Relaxed structures: P63/mmc Cd(10-10) on P6322 CaTa4O11(11-20)

8 cells of Cd(10-10) on 1 of CaTa4O11(11-20), with [0001] along [1-100]; the film is strained by +2.9% and −3.2% in the plane and +0.1% along its normal. The learned potential PET-MAD placed the film on the substrate, for up to three pairs of terminations. DFT then relaxed up to 6 Å on each side of the interface, with the rest of the substrate held and the rest of the film rigid, and the same atoms of each slab alone.

The interface (Ca12Cd80O132Ta48), relaxed in r2SCAN+rVV10:
272
Lattice="10.7429 0 0 0 12.2757 0 0 0 46.08" pbc="T T F"
O 1.983 4.769 7.099
O 8.697 7.563 7.161
O 2.785 1.218 7.741
O 7.842 10.995 7.801
O 8.667 4.186 8.074
O 1.931 8.107 8.092
Ta 8.698 6.116 8.226
Ta 1.929 6.174 8.22
O 5.326 0.01 8.268
Ca 1.54 2.941 8.418
O 10.681 6.133 8.527
Ca 9.132 9.335 8.546
O 7.667 1.763 8.686
O 2.982 10.507 8.71
O 10.337 1.727 8.809
O 0.325 10.58 8.845
Ta 7.121 0.006 8.861
Ta 3.526 12.258 8.855
O 6.87 6.218 8.961
O 3.664 6.14 9.086
Ta 10.719 0.029 9.522
Ta 8.74 3.124 9.719
Ta 1.848 9.158 9.737
O 1.789 0.527 9.94
O 8.907 11.811 9.941
O 1.652 5.329 9.98
O 8.924 6.783 10.045
O 0.397 8.047 10.348
O 10.189 4.198 10.367
O 7.52 4.226 10.711
O 6.646 12.14 10.748
O 4.022 0.112 10.763
Ta 10.678 6.1 10.785
O 3.058 8.116 10.776
Ta 7.062 6.22 10.857
Ta 3.285 6.057 10.989
O 5.243 6.164 11.244
O 8.643 1.877 11.305
O 1.964 10.438 11.31
O 7.225 8.051 11.419
O 10.72 0.056 11.508
O 3.452 4.225 11.458
Ta 2.003 0.028 11.93
Ta 8.716 12.262 11.934
O 2.342 1.89 12.087
O 8.379 10.402 12.065
O 1.395 6.212 12.174
Ta 5.355 12.267 12.229
O 9.559 6.038 12.327
O 5.101 1.914 12.476
O 5.634 10.356 12.491
O 7.147 5.731 12.936
O 7.152 0.492 13.029
Ta 3.578 3.072 12.999
Ca 7.159 3.143 12.973
O 3.589 6.582 12.994
Ca 3.574 9.15 12.977
Ta 7.166 9.179 12.985
O 3.57 11.773 13.031
O 5.079 4.222 13.61
O 5.664 8.054 13.61
O 1.33 0 13.785
O 9.413 0 13.785
Ta 5.371 6.138 13.887
O 2.318 4.222 14.017
O 8.425 8.054 14.017
Ta 1.932 6.138 14.132
Ta 8.811 6.138 14.132
O 8.717 4.222 14.524
O 2.026 8.054 14.524
O 5.371 0 14.582
O 3.346 1.916 14.61
O 0 6.138 14.552
O 7.397 10.359 14.61
Ta 3.439 0 15.002
Ta 7.303 0 15.002
O 7.69 1.916 15.117
O 3.053 10.359 15.117
Ta 0 0 15.248
O 4.041 6.138 15.35
O 6.702 6.138 15.35
O 10.45 1.916 15.525
O 0.293 10.359 15.525
O 1.79 0.428 16.118
Ca 1.79 3.069 16.118
Ta 8.952 3.069 16.118
O 1.79 5.71 16.118
O 8.952 6.566 16.118
Ta 1.79 9.207 16.118
Ca 8.952 9.207 16.118
O 8.952 11.848 16.118
O 10.45 4.222 16.711
O 0.293 8.054 16.711
O 4.041 0 16.886
O 6.702 0 16.886
Ta 0 6.138 16.988
O 7.69 4.222 17.118
O 3.053 8.054 17.118
Ta 3.439 6.138 17.233
Ta 7.303 6.138 17.233
O 3.346 4.222 17.625
O 7.397 8.054 17.625
O 0 0 17.683
O 8.717 1.916 17.712
O 5.371 6.138 17.654
O 2.026 10.359 17.712
Ta 1.932 0 18.104
Ta 8.811 0 18.104
O 2.318 1.916 18.219
O 8.425 10.359 18.219
Ta 5.371 0 18.349
O 1.33 6.138 18.451
O 9.413 6.138 18.451
O 5.079 1.916 18.626
O 5.664 10.359 18.626
O 7.162 0.428 19.219
Ta 3.581 3.069 19.219
Ca 7.162 3.069 19.219
O 7.162 5.71 19.219
O 3.581 6.566 19.219
Ca 3.581 9.207 19.219
Ta 7.162 9.207 19.219
O 3.581 11.848 19.219
O 5.079 4.222 19.812
O 5.664 8.054 19.812
O 1.33 0 19.987
O 9.413 0 19.987
Ta 5.371 6.138 20.089
O 2.318 4.222 20.219
O 8.425 8.054 20.219
Ta 1.932 6.138 20.335
Ta 8.811 6.138 20.335
O 5.368 0.006 20.75
O 8.726 4.208 20.716
O 0.004 6.14 20.713
O 2.029 8.067 20.716
O 3.336 1.934 20.819
O 7.415 10.343 20.817
Ta 3.418 0.015 21.185
Ta 7.339 12.263 21.179
O 7.7 1.915 21.317
O 3.049 10.367 21.313
Ta 0.002 0 21.494
O 6.729 6.122 21.567
O 4.045 6.156 21.573
O 10.468 1.933 21.68
O 0.284 10.347 21.688
Ca 1.745 3.066 22.245
Ca 9.016 9.213 22.24
O 1.788 0.422 22.334
Ta 8.996 3.052 22.269
O 1.806 5.711 22.299
O 8.962 6.564 22.301
Ta 1.761 9.222 22.27
O 8.957 11.875 22.347
O 10.462 4.209 22.89
O 0.3 8.068 22.896
O 6.642 12.225 22.993
O 4.013 0.033 23.067
O 7.641 4.157 23.275
Ta 0.013 6.136 23.265
O 3.131 8.124 23.263
Ta 7.407 6.041 23.454
Ta 3.361 6.242 23.456
O 3.279 4.264 23.797
O 7.534 8.021 23.817
O 8.741 1.945 23.938
O 5.392 6.156 23.853
O 2.037 10.323 23.931
O 0.036 12.272 23.871
O 2.275 1.914 24.449
Ta 2.008 12.208 24.405
Ta 8.897 0.076 24.459
O 8.521 10.396 24.473
Ta 5.413 12.272 24.453
O 9.39 6.076 24.594
O 1.41 6.199 24.58
O 5.116 1.953 24.7
O 5.685 10.315 24.707
Ta 3.654 3.037 25.13
Ca 7.085 3.038 25.216
Ca 3.71 9.237 25.202
Ta 7.155 9.247 25.15
O 7.038 0.43 25.46
O 7.153 5.605 25.469
O 3.634 6.688 25.471
O 3.778 11.828 25.475
O 4.934 4.253 25.985
Ta 5.395 6.145 26.009
O 5.871 8.033 26
O 9.474 0.104 26.222
O 1.374 12.212 26.169
Cd 9.138 5.856 26.817
Cd 1.648 6.425 26.8
Cd 0.123 1.633 27.353
Cd 0.037 10.667 27.382
Cd 7.648 0.125 27.763
Cd 2.682 3.04 27.827
Cd 8.182 9.261 27.826
Cd 3.147 12.145 27.753
Cd 8.388 3.118 28.114
Cd 2.471 9.138 28.122
Cd 5.318 1.706 28.605
Cd 0.306 4.523 28.614
Cd 10.531 7.744 28.622
Cd 5.491 10.549 28.598
Cd 5.888 4.735 28.712
Cd 4.947 7.504 28.728
Cd 0.062 12.268 30.117
Cd 2.908 4.616 30.286
Cd 7.938 7.652 30.279
Cd 2.587 1.526 30.394
Cd 8.273 10.739 30.398
Cd 8.106 1.452 30.469
Cd 8.348 4.681 30.473
Cd 2.491 7.577 30.479
Cd 2.767 10.809 30.475
Cd 0.038 2.906 31.221
Cd 5.423 3.051 31.241
Cd 5.445 9.207 31.238
Cd 0.079 9.356 31.223
Cd 5.432 12.269 31.231
Cd 0.048 6.128 31.285
Cd 5.434 6.127 31.344
Cd 2.743 3.06 33.002
Cd 8.115 3.06 33.002
Cd 2.743 6.129 33.002
Cd 8.115 6.129 33.002
Cd 2.743 9.198 33.002
Cd 8.115 9.198 33.002
Cd 2.743 12.267 33.002
Cd 8.115 12.267 33.002
Cd 0.058 1.526 33.863
Cd 5.429 1.526 33.863
Cd 0.058 4.594 33.863
Cd 5.429 4.594 33.863
Cd 0.058 7.663 33.863
Cd 5.429 7.663 33.863
Cd 0.058 10.732 33.863
Cd 5.429 10.732 33.863
Cd 2.743 1.524 35.734
Cd 8.115 1.524 35.734
Cd 2.743 4.593 35.734
Cd 8.115 4.593 35.734
Cd 2.743 7.662 35.734
Cd 8.115 7.662 35.734
Cd 2.743 10.731 35.734
Cd 8.115 10.731 35.734
Cd 0.052 3.054 36.376
Cd 5.424 3.054 36.376
Cd 0.052 6.123 36.376
Cd 5.424 6.123 36.376
Cd 0.052 9.192 36.376
Cd 5.424 9.192 36.376
Cd 0.052 12.261 36.376
Cd 5.424 12.261 36.376
Cd 2.73 3.057 38.564
Cd 8.102 3.057 38.564
Cd 2.73 6.125 38.564
Cd 8.102 6.125 38.564
Cd 2.73 9.194 38.564
Cd 8.102 9.194 38.564
Cd 2.73 12.263 38.564
Cd 8.102 12.263 38.564
Cd 0.043 1.522 38.992
Cd 5.414 1.522 38.992
Cd 0.043 4.591 38.992
Cd 5.414 4.591 38.992
Cd 0.043 7.66 38.992
Cd 5.414 7.66 38.992
Cd 0.043 10.729 38.992
Cd 5.414 10.729 38.992

The strained slab of P63/mmc Cd(10-10) alone (Cd80), relaxed in r2SCAN+rVV10:
80
Lattice="10.7429 0 0 0 12.2757 0 0 0 25.6" pbc="T T F"
Cd 1.845 3.06 7.317
Cd 7.211 3.058 7.322
Cd 1.844 6.129 7.319
Cd 7.208 6.128 7.325
Cd 1.842 9.198 7.328
Cd 7.209 9.196 7.325
Cd 1.844 12.267 7.323
Cd 7.21 12.263 7.326
Cd 4.61 1.523 7.422
Cd 9.982 1.527 7.424
Cd 4.61 4.591 7.421
Cd 9.982 4.595 7.423
Cd 4.608 7.66 7.419
Cd 9.981 7.663 7.418
Cd 4.61 10.73 7.424
Cd 9.983 10.733 7.418
Cd 2.669 1.528 9.823
Cd 8.045 1.526 9.823
Cd 2.667 4.594 9.821
Cd 8.045 4.595 9.822
Cd 2.681 7.661 9.823
Cd 8.061 7.663 9.822
Cd 2.689 10.733 9.824
Cd 8.066 10.731 9.821
Cd 5.36 3.061 10.4
Cd 10.734 3.06 10.407
Cd 5.367 6.127 10.399
Cd 10.74 6.127 10.409
Cd 0.009 9.198 10.41
Cd 5.378 9.195 10.401
Cd 0.002 12.268 10.408
Cd 5.372 12.268 10.403
Cd 2.748 3.06 12.33
Cd 8.119 3.06 12.33
Cd 2.748 6.13 12.33
Cd 8.119 6.13 12.33
Cd 2.748 9.198 12.33
Cd 8.119 9.198 12.33
Cd 2.748 12.267 12.33
Cd 8.119 12.267 12.33
Cd 0.062 1.526 13.191
Cd 5.434 1.526 13.191
Cd 0.062 4.595 13.191
Cd 5.434 4.595 13.191
Cd 0.062 7.664 13.191
Cd 5.434 7.664 13.191
Cd 0.062 10.733 13.191
Cd 5.434 10.733 13.191
Cd 2.748 1.525 15.062
Cd 8.119 1.525 15.062
Cd 2.748 4.594 15.062
Cd 8.119 4.594 15.062
Cd 2.748 7.663 15.062
Cd 8.119 7.663 15.062
Cd 2.748 10.731 15.062
Cd 8.119 10.731 15.062
Cd 0.057 3.055 15.704
Cd 5.428 3.055 15.704
Cd 0.057 6.124 15.704
Cd 5.428 6.124 15.704
Cd 0.057 9.193 15.704
Cd 5.428 9.193 15.704
Cd 0.057 12.262 15.704
Cd 5.428 12.262 15.704
Cd 2.735 3.057 17.892
Cd 8.106 3.057 17.892
Cd 2.735 6.126 17.892
Cd 8.106 6.126 17.892
Cd 2.735 9.195 17.892
Cd 8.106 9.195 17.892
Cd 2.735 12.264 17.892
Cd 8.106 12.264 17.892
Cd 0.047 1.523 18.32
Cd 5.418 1.523 18.32
Cd 0.047 4.592 18.32
Cd 5.418 4.592 18.32
Cd 0.047 7.661 18.32
Cd 5.418 7.661 18.32
Cd 0.047 10.73 18.32
Cd 5.418 10.73 18.32

The interface (Ca12Cd80O132Ta48), relaxed in r2SCAN+rVV10:
272
Lattice="10.7429 0 0 0 12.2757 0 0 0 44.8" pbc="T T F"
O 4.411 1.654 6.697
O 6.337 10.621 6.702
O 9.409 5.312 6.819
O 1.32 6.941 6.813
Ta 5.375 -0.001 7.249
O 6.992 0.91 7.618
O 3.749 11.377 7.63
O 6.97 5.642 7.833
O 3.769 6.638 7.843
Ta 3.685 3.005 7.921
Ca 7.361 3.242 7.863
O 2.285 4.222 7.945
O 8.464 8.045 7.935
Ca 3.389 9.039 7.874
Ta 7.066 9.264 7.919
O 5.163 4.028 8.228
O 5.585 8.247 8.235
Ta 8.939 5.995 8.343
Ta 1.804 6.277 8.34
O 9.233 0.004 8.544
O 1.512 12.274 8.547
Ta 5.373 6.138 8.793
O 0.001 6.135 9.133
O 8.783 4.226 9.241
O 1.95 8.054 9.233
O 5.378 12.271 9.19
O 3.383 1.999 9.407
O 7.375 10.27 9.402
Ta 7.479 0.179 9.641
Ta 3.265 12.1 9.64
Ta -0.001 -0.001 9.716
O 7.626 2.018 9.856
O 3.116 10.26 9.86
O 10.436 1.911 10.167
O 4.226 5.542 10.177
O 6.528 6.726 10.175
O 0.307 10.365 10.165
O 1.796 5.721 10.707
O 8.953 6.561 10.71
O 1.792 0.446 10.806
O 8.951 11.832 10.806
Ta 9.021 3.133 10.856
Ta 1.722 9.14 10.854
Ca 1.727 3.035 10.952
Ca 9.018 9.238 10.957
O 6.713 0.038 11.498
O 10.499 4.184 11.492
O 0.245 8.094 11.495
O 4.034 12.24 11.499
Ta 0.004 6.138 11.573
O 7.66 4.26 11.736
O 3.085 8.014 11.731
Ta 3.416 6.071 11.883
Ta 7.337 6.202 11.885
O 0 0 12.346
O 3.262 4.186 12.334
O 5.371 6.138 12.317
O 7.478 8.091 12.332
O 8.717 1.916 12.374
O 2.026 10.359 12.374
Ta 1.932 0 12.767
Ta 8.811 0 12.767
O 2.318 1.916 12.882
O 8.425 10.359 12.882
Ta 5.371 0 13.012
O 1.33 6.138 13.114
O 9.413 6.138 13.114
O 5.079 1.916 13.289
O 5.664 10.359 13.289
O 7.162 0.428 13.882
Ta 3.581 3.069 13.882
Ca 7.162 3.069 13.882
O 7.162 5.71 13.882
O 3.581 6.566 13.882
Ca 3.581 9.207 13.882
Ta 7.162 9.207 13.882
O 3.581 11.848 13.882
O 5.079 4.222 14.475
O 5.664 8.054 14.475
O 1.33 0 14.65
O 9.413 0 14.65
Ta 5.371 6.138 14.752
O 2.318 4.222 14.882
O 8.425 8.054 14.882
Ta 1.932 6.138 14.997
Ta 8.811 6.138 14.997
O 5.371 0 15.447
O 8.717 4.222 15.39
O 0 6.138 15.418
O 2.026 8.054 15.39
O 3.346 1.916 15.476
O 7.397 10.359 15.476
Ta 3.439 0 15.868
Ta 7.303 0 15.868
O 7.69 1.916 15.983
O 3.053 10.359 15.983
Ta 0 0 16.113
O 4.041 6.138 16.215
O 6.702 6.138 16.215
O 10.45 1.916 16.39
O 0.293 10.359 16.39
O 1.79 0.428 16.983
Ca 1.79 3.069 16.983
Ta 8.952 3.069 16.983
O 1.79 5.71 16.983
O 8.952 6.566 16.983
Ta 1.79 9.207 16.983
Ca 8.952 9.207 16.983
O 8.952 11.848 16.983
O 10.45 4.222 17.576
O 0.293 8.054 17.576
O 4.041 0 17.751
O 6.702 0 17.751
Ta 0 6.138 17.853
O 7.69 4.222 17.984
O 3.053 8.054 17.984
Ta 3.439 6.138 18.099
Ta 7.303 6.138 18.099
O 0 0 18.549
O 3.346 4.222 18.491
O 5.371 6.138 18.519
O 7.397 8.054 18.491
O 8.717 1.916 18.577
O 2.026 10.359 18.577
Ta 1.932 0 18.969
Ta 8.811 0 18.969
O 2.318 1.916 19.084
O 8.425 10.359 19.084
Ta 5.371 0 19.214
O 1.33 6.138 19.317
O 9.413 6.138 19.317
O 5.079 1.916 19.491
O 5.664 10.359 19.491
O 7.121 0.403 20.125
Ca 7.171 3.039 20.113
Ta 3.573 3.059 20.107
O 7.169 5.683 20.061
O 3.588 6.553 20.08
Ca 3.585 9.237 20.116
Ta 7.172 9.205 20.102
O 3.626 11.904 20.162
O 5.094 4.212 20.644
O 5.66 8.051 20.658
O 1.244 12.249 20.768
O 9.362 0.045 20.864
Ta 5.394 6.127 20.874
O 2.346 4.233 21.133
O 8.427 8.038 21.084
Ta 8.802 6.106 21.19
Ta 1.937 6.161 21.202
O 8.729 4.221 21.608
O 0.011 6.154 21.611
O 2.117 8.036 21.648
O 3.429 1.915 21.703
O 7.402 10.352 21.669
O 5.47 0.013 22.005
Ta 7.425 12.269 22.128
Ta 3.6 0.013 22.221
Ta 0.058 0.029 22.275
O 7.684 1.915 22.256
O 3.175 10.382 22.264
O 4.098 6.075 22.386
O 6.741 6.144 22.352
O 10.428 1.919 22.605
O 0.437 10.365 22.593
O 1.829 0.537 23.101
O 9.076 11.685 23.115
O 1.796 5.758 23.227
O 8.983 6.556 23.179
Ca 9.044 9.209 23.166
Ca 1.812 3.091 23.293
Ta 8.918 3.1 23.293
Ta 1.902 9.237 23.3
O 10.459 4.234 23.857
Ta -0.001 6.169 23.914
O 0.352 8.07 23.864
O 7.074 12.175 24.139
O 3.85 0.071 24.197
O 7.733 4.341 24.208
Ta 3.605 6.082 24.216
Ta 7.231 6.316 24.24
O 3.022 7.923 24.317
O 7.355 8.156 24.42
O 0.057 0.053 24.631
O 8.732 1.93 24.834
O 3.277 4.323 24.768
O 5.407 6.168 24.819
O 2.092 10.364 24.813
Ta 1.996 0.07 25.049
Ta 8.853 12.186 25.053
O 8.897 10.381 25.508
O 2.208 1.828 25.576
Cd 5.478 0.553 25.667
Cd 6.869 9.502 26.162
Cd 7.023 2.983 26.269
Cd 4.143 3.115 26.481
Cd 9.364 6.628 26.516
Cd 1.321 5.351 26.6
Cd 2.25 8.063 26.952
Cd 4.207 10.465 27.037
Cd 10.431 9.284 27.108
Cd 9.668 3.861 27.355
Cd 5.203 7.639 27.475
Cd 1.41 2.542 27.691
Cd 9.695 0.987 27.779
Cd 6.963 5.378 27.81
Cd 1.399 11.515 27.865
Cd 7.042 12.125 27.902
Cd 3.57 5.453 28.581
Cd 8.128 8.25 28.613
Cd 3.706 2.569 29.421
Cd 9.269 10.884 29.363
Cd 9.461 5.799 29.619
Cd 3.582 8.818 29.603
Cd 3.819 11.875 29.559
Cd 8.37 2.788 29.674
Cd 1.197 7.202 30.232
Cd 0.875 1.132 30.344
Cd 1.181 4.219 30.34
Cd 5.964 4.282 30.345
Cd 6.456 10.25 30.294
Cd 6.22 1.08 30.414
Cd 6.15 7.212 30.413
Cd 1.078 10.208 30.463
Cd 3.666 1.107 32.139
Cd 9.038 1.107 32.139
Cd 3.666 4.176 32.139
Cd 9.038 4.176 32.139
Cd 3.666 7.245 32.139
Cd 9.038 7.245 32.139
Cd 3.666 10.314 32.139
Cd 9.038 10.314 32.139
Cd 0.981 2.642 33
Cd 6.352 2.642 33
Cd 0.981 5.71 33
Cd 6.352 5.71 33
Cd 0.981 8.779 33
Cd 6.352 8.779 33
Cd 0.981 11.848 33
Cd 6.352 11.848 33
Cd 3.666 2.64 34.871
Cd 9.038 2.64 34.871
Cd 3.666 5.709 34.871
Cd 9.038 5.709 34.871
Cd 3.666 8.778 34.871
Cd 9.038 8.778 34.871
Cd 3.666 11.847 34.871
Cd 9.038 11.847 34.871
Cd 0.975 1.102 35.513
Cd 6.347 1.102 35.513
Cd 0.975 4.171 35.513
Cd 6.347 4.171 35.513
Cd 0.975 7.239 35.513
Cd 6.347 7.239 35.513
Cd 0.975 10.308 35.513
Cd 6.347 10.308 35.513
Cd 3.653 1.104 37.701
Cd 9.025 1.104 37.701
Cd 3.653 4.172 37.701
Cd 9.025 4.172 37.701
Cd 3.653 7.241 37.701
Cd 9.025 7.241 37.701
Cd 3.653 10.31 37.701
Cd 9.025 10.31 37.701
Cd 0.966 2.638 38.129
Cd 6.337 2.638 38.129
Cd 0.966 5.707 38.129
Cd 6.337 5.707 38.129
Cd 0.966 8.776 38.129
Cd 6.337 8.776 38.129
Cd 0.966 11.845 38.129
Cd 6.337 11.845 38.129

The interface (Ca12Cd80O132Ta48), relaxed in r2SCAN+rVV10:
272
Lattice="10.7429 0 0 0 12.2757 0 0 0 44.8" pbc="T T F"
O 5.37 0.006 6.666
O 3.036 1.627 6.758
O 7.697 10.645 6.763
O 7.832 1.821 7.229
O 2.901 10.46 7.22
Ta 3.602 0.031 7.363
Ta 7.137 12.245 7.365
O 10.485 1.807 7.485
O 0.252 10.463 7.484
O 4.649 6.042 7.856
O 6.097 6.24 7.856
Ta 10.742 12.272 7.994
Ca 1.851 3.229 8.224
Ca 8.885 9.044 8.226
O 1.816 5.648 8.289
O 8.926 6.63 8.288
O 1.81 0.277 8.438
Ta 8.912 2.917 8.444
Ta 1.831 9.356 8.441
O 8.928 11.999 8.442
O 10.365 4.225 8.597
O 0.378 8.052 8.599
O 7.659 4.176 9.067
O 3.086 8.096 9.06
O 4.067 0.08 9.206
Ta 0.002 6.137 9.175
O 6.657 12.199 9.199
Ta 3.465 6.107 9.394
Ta 7.286 6.167 9.394
O 3.392 4.188 9.861
O 7.35 8.088 9.862
O 8.831 1.957 10.009
O 1.916 10.316 10.006
O 0.001 12.274 9.978
O 5.372 6.136 10.152
Ta 2.008 0.11 10.442
O 2.268 1.956 10.429
O 8.469 10.322 10.433
Ta 8.736 12.165 10.445
Ta 5.371 0 10.727
O 9.465 6.08 10.661
O 1.272 6.192 10.664
O 5.07 1.913 10.902
O 5.671 10.361 10.904
O 7.213 5.664 11.409
O 3.528 6.615 11.406
O 7.167 0.5 11.461
Ta 3.614 3.138 11.497
Ta 7.125 9.136 11.498
O 3.574 11.776 11.463
Ca 7.158 3.138 11.569
Ca 3.582 9.139 11.57
O 5.093 4.186 12.14
O 5.646 8.091 12.141
O 1.324 0.019 12.211
O 9.418 12.26 12.213
Ta 5.371 6.138 12.328
O 2.318 4.222 12.458
O 8.425 8.054 12.458
Ta 1.932 6.138 12.573
Ta 8.811 6.138 12.573
O 5.371 0 13.023
O 8.717 4.222 12.965
O 0 6.138 12.993
O 2.026 8.054 12.965
O 3.346 1.916 13.051
O 7.397 10.359 13.051
Ta 3.439 0 13.443
Ta 7.303 0 13.443
O 7.69 1.916 13.559
O 3.053 10.359 13.559
Ta 0 0 13.689
O 4.041 6.138 13.791
O 6.702 6.138 13.791
O 10.45 1.916 13.966
O 0.293 10.359 13.966
O 1.79 0.428 14.559
Ca 1.79 3.069 14.559
Ta 8.952 3.069 14.559
O 1.79 5.71 14.559
O 8.952 6.566 14.559
Ta 1.79 9.207 14.559
Ca 8.952 9.207 14.559
O 8.952 11.848 14.559
O 10.45 4.222 15.152
O 0.293 8.054 15.152
O 4.041 0 15.327
O 6.702 0 15.327
Ta 0 6.138 15.429
O 7.69 4.222 15.559
O 3.053 8.054 15.559
Ta 3.439 6.138 15.674
Ta 7.303 6.138 15.674
O 0 0 16.124
O 3.346 4.222 16.067
O 5.371 6.138 16.095
O 7.397 8.054 16.067
O 8.717 1.916 16.152
O 2.026 10.359 16.152
Ta 1.932 0 16.545
Ta 8.811 0 16.545
O 2.318 1.916 16.66
O 8.425 10.359 16.66
Ta 5.371 0 16.79
O 1.33 6.138 16.892
O 9.413 6.138 16.892
O 5.079 1.916 17.067
O 5.664 10.359 17.067
O 7.162 0.428 17.66
Ta 3.581 3.069 17.66
Ca 7.162 3.069 17.66
O 7.162 5.71 17.66
O 3.581 6.566 17.66
Ca 3.581 9.207 17.66
Ta 7.162 9.207 17.66
O 3.581 11.848 17.66
O 5.079 4.222 18.253
O 5.664 8.054 18.253
O 1.33 0 18.428
O 9.413 0 18.428
Ta 5.371 6.138 18.53
O 2.318 4.222 18.66
O 8.425 8.054 18.66
Ta 1.932 6.138 18.776
Ta 8.811 6.138 18.776
O 5.371 0 19.226
O 8.717 4.222 19.168
O 0 6.138 19.196
O 2.026 8.054 19.168
O 3.346 1.916 19.254
O 7.397 10.359 19.254
Ta 3.439 0 19.646
Ta 7.303 0 19.646
O 7.676 1.93 19.729
O 3.064 10.343 19.731
O 6.693 6.124 19.977
O 4.03 6.153 19.976
Ta 0.007 12.271 19.979
O 10.447 1.938 20.111
O 0.306 10.332 20.119
Ca 1.755 2.986 20.714
Ta 8.97 3.029 20.74
O 1.795 5.704 20.734
O 8.932 6.578 20.736
Ta 1.788 9.241 20.749
Ca 8.984 9.29 20.719
O 1.809 0.45 20.775
O 8.944 11.814 20.77
O 10.433 4.226 21.334
O 0.311 8.05 21.337
O 4.078 12.265 21.488
O 6.683 12.25 21.492
Ta 10.726 6.14 21.61
O 7.636 4.211 21.751
Ta 7.321 6.074 21.842
O 3.105 8.072 21.776
Ta 3.401 6.208 21.851
O 3.391 4.159 22.108
O 7.305 8.113 22.084
O 0.004 12.264 22.233
O 8.698 1.933 22.307
O 5.353 6.126 22.261
O 2.049 10.334 22.338
Ta 8.791 0.043 22.892
Ta 1.911 12.215 22.925
O 2.261 1.886 23.027
O 1.393 6.08 23.001
O 9.369 6.199 23.029
O 8.453 10.361 23.018
Ta 5.37 12.261 22.972
O 4.945 1.87 23.405
O 5.767 10.397 23.462
Ca 7.077 2.943 23.742
Ta 3.518 3.2 23.687
Ta 7.2 9.049 23.681
O 7.13 5.876 23.839
O 7.041 0.516 23.915
O 3.565 6.444 23.875
Ca 3.575 9.315 23.902
O 3.708 11.796 23.942
O 5.095 4.216 24.415
O 5.599 8.059 24.472
O 9.48 0.243 24.55
Ta 5.354 6.132 24.587
O 1.327 11.975 24.627
O 8.309 8.066 24.836
O 2.367 4.161 24.855
Ta 1.823 6.226 24.943
O 8.629 4.134 25.014
Ta 8.813 5.94 24.985
O 1.923 8.048 25.151
O -0.001 5.959 25.34
Cd 3.182 0.143 26.155
Cd 7.851 0.374 26.2
Cd 10.661 11.418 26.208
Cd 8.471 9.676 26.939
Cd 2.35 2.848 26.966
Cd 0.58 8.765 26.995
Cd 5.212 2.062 27.182
Cd 7.983 3.077 27.178
Cd 6.645 5.661 27.163
Cd 3.69 6.08 27.323
Cd 5.741 11.216 27.315
Cd 10.579 4.456 27.479
Cd 5.619 8.364 27.515
Cd 3.206 9.931 27.633
Cd 10.303 1.538 27.761
Cd 9.161 6.942 27.887
Cd 1.369 6.675 28.985
Cd 1.799 0.346 29.06
Cd 6.29 3.814 29.492
Cd 6.737 0.692 29.563
Cd 1.469 3.582 29.66
Cd 1.298 9.788 29.705
Cd 7.185 9.96 29.662
Cd 6.816 6.851 29.751
Cd 9.651 11.646 30.163
Cd 3.952 2.111 30.313
Cd 3.858 5.315 30.317
Cd 3.969 8.295 30.272
Cd 4.157 11.325 30.319
Cd 9.177 2.315 30.393
Cd 9.493 5.259 30.367
Cd 9.546 8.391 30.42
Cd 1.27 2.209 32.148
Cd 6.642 2.209 32.148
Cd 1.27 5.278 32.148
Cd 6.642 5.278 32.148
Cd 1.27 8.347 32.148
Cd 6.642 8.347 32.148
Cd 1.27 11.416 32.148
Cd 6.642 11.416 32.148
Cd 3.956 0.675 33.009
Cd 9.328 0.675 33.009
Cd 3.956 3.744 33.009
Cd 9.328 3.744 33.009
Cd 3.956 6.812 33.009
Cd 9.328 6.812 33.009
Cd 3.956 9.881 33.009
Cd 9.328 9.881 33.009
Cd 1.27 0.673 34.88
Cd 6.642 0.673 34.88
Cd 1.27 3.742 34.88
Cd 6.642 3.742 34.88
Cd 1.27 6.811 34.88
Cd 6.642 6.811 34.88
Cd 1.27 9.88 34.88
Cd 6.642 9.88 34.88
Cd 3.951 2.204 35.522
Cd 9.322 2.204 35.522
Cd 3.951 5.273 35.522
Cd 9.322 5.273 35.522
Cd 3.951 8.342 35.522
Cd 9.322 8.342 35.522
Cd 3.951 11.411 35.522
Cd 9.322 11.411 35.522
Cd 1.257 2.206 37.71
Cd 6.629 2.206 37.71
Cd 1.257 5.275 37.71
Cd 6.629 5.275 37.71
Cd 1.257 8.344 37.71
Cd 6.629 8.344 37.71
Cd 1.257 11.412 37.71
Cd 6.629 11.412 37.71
Cd 3.941 0.671 38.138
Cd 9.312 0.671 38.138
Cd 3.941 3.74 38.138
Cd 9.312 3.74 38.138
Cd 3.941 6.809 38.138
Cd 9.312 6.809 38.138
Cd 3.941 9.878 38.138
Cd 9.312 9.878 38.138
